Relaxed point defects in LiPd2Ag (I4/mmm)

Each is one defect in a periodic cell, named by the atoms that it adds and removes. Nearby atoms may have rearranged, and its site needn't be the most stable one. Unless it was free, the lattice is the bulk crystal's, which may come from another functional.

One Pd vacancy (Ag18Li18Pd35), relaxed in r2SCAN:
71
Lattice="5.8562 5.8562 7.8587 5.8562 -5.8562 7.8587 23.4247 0 15.7174" pbc="T T T"
Pd 3.911 1.952 3.936
Li 5.856 -1.958 5.947
Ag 7.8 -0.011 5.895
Li 5.856 1.952 5.932
Pd 9.766 0.004 7.831
Pd 7.81 1.952 7.85
Pd 7.805 -1.958 7.886
Li 9.765 -1.95 9.787
Ag 7.819 0.008 9.823
Ag 11.712 0.012 9.806
Li 9.766 1.952 9.77
Ag 7.819 3.896 9.823
Ag 7.784 -3.904 9.879
Pd 13.657 -3.904 11.795
Pd 11.712 -1.939 11.779
Pd 15.604 -1.94 11.788
Pd 9.773 0.012 11.788
Pd 13.652 0.012 11.788
Pd 11.712 1.952 11.788
Pd 15.603 1.952 11.797
Pd 9.773 3.892 11.788
Pd 13.652 3.892 11.788
Pd 11.712 5.843 11.779
Ag 17.569 -1.976 13.697
Li 15.606 -3.904 13.753
Ag 13.656 -1.941 13.754
Li 11.712 0.006 13.806
Li 15.614 0.005 13.789
Li 19.523 0.005 13.789
Ag 13.652 1.952 13.77
Ag 17.569 1.952 13.757
Li 15.614 3.899 13.789
Pd 17.569 -3.904 15.668
Pd 15.622 -1.956 15.69
Pd 19.515 -1.956 15.69
Pd 13.661 0.006 15.745
Pd 17.569 -0.007 15.707
Pd 21.476 0.006 15.745
Pd 15.61 1.952 15.728
Pd 19.527 1.952 15.728
Pd 17.569 3.911 15.707
Li 19.515 -3.904 17.629
Li 15.622 -0.002 17.646
Li 19.515 -0.002 17.646
Li 19.515 3.906 17.646
Ag 17.569 -1.965 17.664
Ag 21.461 -1.96 17.681
Li 23.425 -0.011 17.682
Ag 17.569 1.952 17.678
Ag 21.497 1.952 17.738
Pd 23.425 -1.959 19.64
Pd 21.46 -0.012 19.647
Pd 25.389 -0.012 19.647
Pd 25.39 -3.904 19.656
Ag 27.341 -3.904 21.629
Li 25.379 -1.957 21.648
Ag 23.425 0.024 21.556
Ag 27.337 -0.011 21.612
Li 25.387 1.952 21.611
Ag 27.337 3.915 21.612
Pd 25.371 0.004 23.549
Pd 29.281 -3.904 23.625
Pd 27.332 -1.958 23.604
Pd 29.281 -0.002 23.585
Pd 27.327 1.952 23.567
Pd 29.281 3.906 23.585
Li 29.281 -1.942 25.541
Ag 27.318 0.008 25.54
Li 29.281 1.952 25.502
Pd 31.245 -1.94 27.505
Pd 29.281 0.007 27.499
